Relaxed surfaces of Sc2SSe2 (Fddd)

Miller indices refer to the conventional cell with roughly a = 10.7 Å, b = 7.5 Å, c = 22.6 Å. A slab's termination, or an adsorbate's site, needn't be the most stable one. Unless it was free, the lattice is the bulk crystal's, which may come from another functional.

A (100) slab (8 S, 16 Sc and 16 Se atoms), relaxed in r2SCAN+rVV10:
40
Lattice="7.7166 0 0 -3.8583 11.3957 0 0 0 22.835" pbc="T T F"
Se 3.97 1.829 7.189
Se -0.112 9.567 7.189
Se -0.092 1.812 7.409
Se 3.95 9.584 7.409
S -0.223 5.685 7.516
S 4.081 5.71 7.516
Sc 5.74 3.859 7.614
Sc -1.881 7.537 7.614
Sc 2.047 0.078 7.701
Sc 1.812 11.317 7.701
Se 1.897 3.804 10.048
Sc 0.019 5.714 10.007
Sc 3.84 5.682 10.007
Se 1.962 7.591 10.048
Sc -0.006 1.866 10.111
Sc 3.864 9.53 10.111
S 1.782 0.01 10.171
Se 5.815 3.807 10.2
Se -1.957 7.588 10.2
S 2.077 11.386 10.171
Se 3.831 1.89 12.635
Se 0.027 9.505 12.635
Sc 1.935 3.832 12.724
S 0.148 5.688 12.664
S 3.711 5.708 12.664
Sc 1.923 7.564 12.724
Sc 5.806 0.016 12.828
Se 0.033 1.893 12.787
Se 3.826 9.502 12.787
Sc -1.948 11.38 12.828
Sc -0.117 5.619 15.134
Sc 3.976 5.776 15.134
Sc 3.906 1.839 15.221
Sc -0.048 9.557 15.221
S 2.152 0.012 15.319
S 1.707 11.383 15.319
Se 2.021 3.886 15.426
Se 1.837 7.51 15.426
Se 5.676 3.869 15.646
Se -1.817 7.526 15.646

A (110) slab (16 S, 32 Sc and 32 Se atoms), relaxed in r2SCAN+rVV10:
80
Lattice="6.4707 0 0 0 22.7914 0 0 0 27.3065" pbc="T T F"
Se 5.91 3.951 7.361
Se 2.674 13.143 7.361
Se 5.473 18.942 7.454
Se 2.238 20.943 7.454
S 5.249 0.107 7.609
S 2.014 16.986 7.609
Sc 3.245 18.868 8.785
Sc 0.009 21.017 8.785
Sc 6.202 1.922 8.932
Sc 2.967 15.172 8.932
Sc 0.07 17.323 9.134
Sc 3.305 22.562 9.134
Sc 6.395 5.488 9.203
Sc 3.16 11.606 9.203
S 1.033 0.129 10.291
S 4.268 16.965 10.291
Se 1.18 7.535 10.44
Se 4.415 9.559 10.44
Se 1.187 3.736 10.571
Se 4.422 13.358 10.571
Se 1.194 19.082 10.622
Se 4.429 20.803 10.622
Se 4.279 1.856 10.685
S 4.414 5.654 10.677
S 1.178 11.439 10.677
Se 1.044 15.238 10.685
Sc 2.373 17.182 12.022
Sc 5.609 22.703 12.022
Sc 2.222 5.653 12.132
Sc 5.488 7.554 12.061
Sc 2.253 9.54 12.061
Sc 5.457 11.441 12.132
Sc 5.499 3.799 12.157
Sc 2.264 13.295 12.157
S 0.059 5.731 13.509
S 3.295 11.363 13.509
Se 0.274 1.848 13.552
Se 3.322 7.581 13.605
Se 0.087 9.513 13.605
Se 3.509 15.245 13.552
Se 3.58 18.976 13.702
Se 0.345 20.909 13.702
Se 3.393 3.85 13.754
Se 0.158 13.244 13.754
S 0.372 17.127 13.798
S 3.607 22.758 13.798
Sc 4.638 1.899 15.15
Sc 1.402 15.195 15.15
Sc 1.445 0.045 15.175
Sc 4.68 17.049 15.175
Sc 1.414 18.95 15.245
Sc 4.649 20.935 15.245
Sc 4.529 5.786 15.285
Sc 1.293 11.308 15.285
S 5.724 0.044 16.629
Se 5.858 3.842 16.621
Se 2.623 13.252 16.621
S 2.488 17.05 16.629
Se 2.48 1.962 16.735
Se 5.708 7.686 16.685
Se 2.473 9.408 16.685
Se 5.715 15.132 16.735
Se 5.722 18.931 16.867
Se 2.486 20.954 16.867
S 2.633 5.569 17.015
S 5.869 11.524 17.015
Sc 3.742 0.21 18.104
Sc 0.507 16.884 18.104
Sc 0.361 5.927 18.173
Sc 3.597 11.166 18.173
Sc 3.935 3.776 18.374
Sc 0.7 13.318 18.374
Sc 3.657 7.472 18.521
Sc 0.422 9.621 18.521
S 4.888 5.59 19.697
S 1.653 11.503 19.697
Se 4.227 1.747 19.946
Se 1.429 7.546 19.853
Se 4.664 9.547 19.853
Se 0.992 15.347 19.946

A (012) slab (16 S, 32 Sc and 32 Se atoms), relaxed in r2SCAN+rVV10:
80
Lattice="10.3891 0 0 5.1946 13.7626 0 0 0 27.2493" pbc="T T F"
Se 12.868 9.722 6.915
Se 7.928 10.046 7.445
Sc 10.513 9.741 7.734
S 10.367 7.364 7.97
S 5.237 7.35 8.137
Sc 12.947 7.491 8.129
Sc 7.88 7.535 8.211
Se 5.242 2.184 8.643
Se 2.578 4.878 8.565
Se 7.828 4.87 8.618
Sc 5.152 4.867 8.806
Se 10.396 2.159 9.15
Sc 7.788 2.235 9.268
S 12.945 13.515 9.35
S 7.784 13.335 9.69
Sc 15.422 13.424 9.748
Sc 10.468 13.606 9.773
Sc 7.815 10.824 10.023
Se 5.122 10.732 10.114
Se 10.517 10.924 10.092
Sc 5.186 8.043 10.623
Se 12.916 8.021 10.712
Se 7.856 8.087 10.729
Sc 2.56 5.36 11.16
S 5.195 5.512 11.192
Sc 7.796 5.445 11.287
S 10.368 5.321 11.369
Se 2.672 2.741 11.839
Se 7.687 2.825 11.82
Sc 10.392 2.79 11.756
Sc 2.587 0.045 12.209
Se 5.26 0.083 12.35
Se 10.301 0.089 12.302
S 7.799 11.291 12.596
Sc 5.194 11.197 12.766
Sc 10.39 11.161 12.795
S 12.99 11.12 12.953
Se 5.261 8.591 13.3
Se 10.322 8.557 13.415
Sc 12.977 8.593 13.373
Se 2.664 5.896 13.834
Se 7.725 5.862 13.949
Sc 10.398 5.86 13.877
S 10.385 3.333 14.297
Sc 2.596 3.292 14.454
Sc 7.793 3.256 14.484
S 5.187 3.162 14.654
Se 2.532 0.608 14.9
Se 7.88 0.601 14.947
Sc 5.204 0.645 15.04
Se 5.299 11.628 15.429
Se 10.314 11.712 15.41
Sc 12.983 11.663 15.493
S 13.008 9.131 15.88
Sc 5.19 9.008 15.962
S 7.792 8.941 16.058
Sc 10.426 9.093 16.089
Se 5.13 6.366 16.52
Se 10.459 6.432 16.537
Sc 7.801 6.41 16.626
Se 7.865 3.721 17.136
Se 2.47 3.529 17.158
Sc 5.172 3.629 17.226
Sc 2.518 0.847 17.476
Sc 7.954 1.029 17.501
S 5.203 1.118 17.559
S 10.431 0.938 17.899
Sc 5.199 12.218 17.981
Se 12.979 12.294 18.099
Sc 7.834 9.586 18.444
Se 5.158 9.583 18.631
Se 7.744 12.269 18.606
Se 10.408 9.575 18.684
Sc 5.106 6.918 19.038
Sc 10.428 6.962 19.12
S 7.749 7.103 19.112
S 13.008 7.089 19.279
Sc 2.473 4.712 19.515
Se 5.058 4.407 19.805
Se 10.507 4.731 20.334

A (113) slab (12 S, 24 Sc and 24 Se atoms), relaxed in r2SCAN+rVV10:
60
Lattice="6.4707 0 0 -0.4311 14.704 0 0 0 28.3004" pbc="T T F"
S 0.008 14.005 7.062
Se 5.249 3.929 7.485
Se 3.18 8.565 7.468
Sc 6.12 1.415 7.784
Sc 3.923 6.11 7.925
S 1.764 5.516 8.645
Se -0.082 10.349 8.669
Sc 5.181 12.888 8.744
Sc 1.079 7.892 8.881
Se 4.174 0.378 8.986
Se 1.11 2.026 9.882
Sc -0.098 4.401 9.92
Sc 4.213 9.388 9.861
Se 5.296 6.865 9.975
S 3.144 11.692 9.994
Sc 0.963 10.858 11.129
Se -0.148 13.287 11.088
Sc 5.456 1.011 11.218
Se 2.051 8.391 11.187
S 4.424 3.359 11.29
S 5.252 9.898 12.184
Sc 2.255 2.427 12.347
Se 1.202 4.867 12.304
Sc 4.186 12.215 12.303
Se 2.936 14.654 12.479
S 0.091 1.551 13.484
Sc 5.531 3.887 13.546
Sc 3.297 8.819 13.527
Se 4.492 6.411 13.552
Se 2.072 11.206 13.571
Se 3.345 2.922 14.748
Se 5.334 12.831 14.729
Sc 4.54 0.514 14.774
Sc 2.306 5.446 14.754
S 1.275 7.782 14.817
Se 4.469 9.383 15.821
Se 0.164 4.466 15.996
Sc 5.581 6.906 15.954
Sc 3.219 11.822 15.998
S 2.153 14.139 16.117
S 3.412 5.974 17.01
Se 5.786 0.942 17.113
Sc 2.38 8.322 17.082
Se 1.083 10.75 17.213
Sc -0.028 13.179 17.172
Se 2.54 2.468 18.326
S 4.261 12.345 18.307
Sc 1.464 4.932 18.381
Se 0.256 7.307 18.418
Sc 3.192 14.648 18.439
Se 3.662 8.955 19.314
Sc 0.287 1.441 19.42
Sc 2.224 11.148 19.556
Se 1.017 13.688 19.631
S 6.072 3.817 19.656
Sc 3.914 3.223 20.375
Sc 1.717 7.918 20.516
Se 4.657 0.768 20.832
Se 2.587 5.404 20.816
S 0.927 10.032 21.239
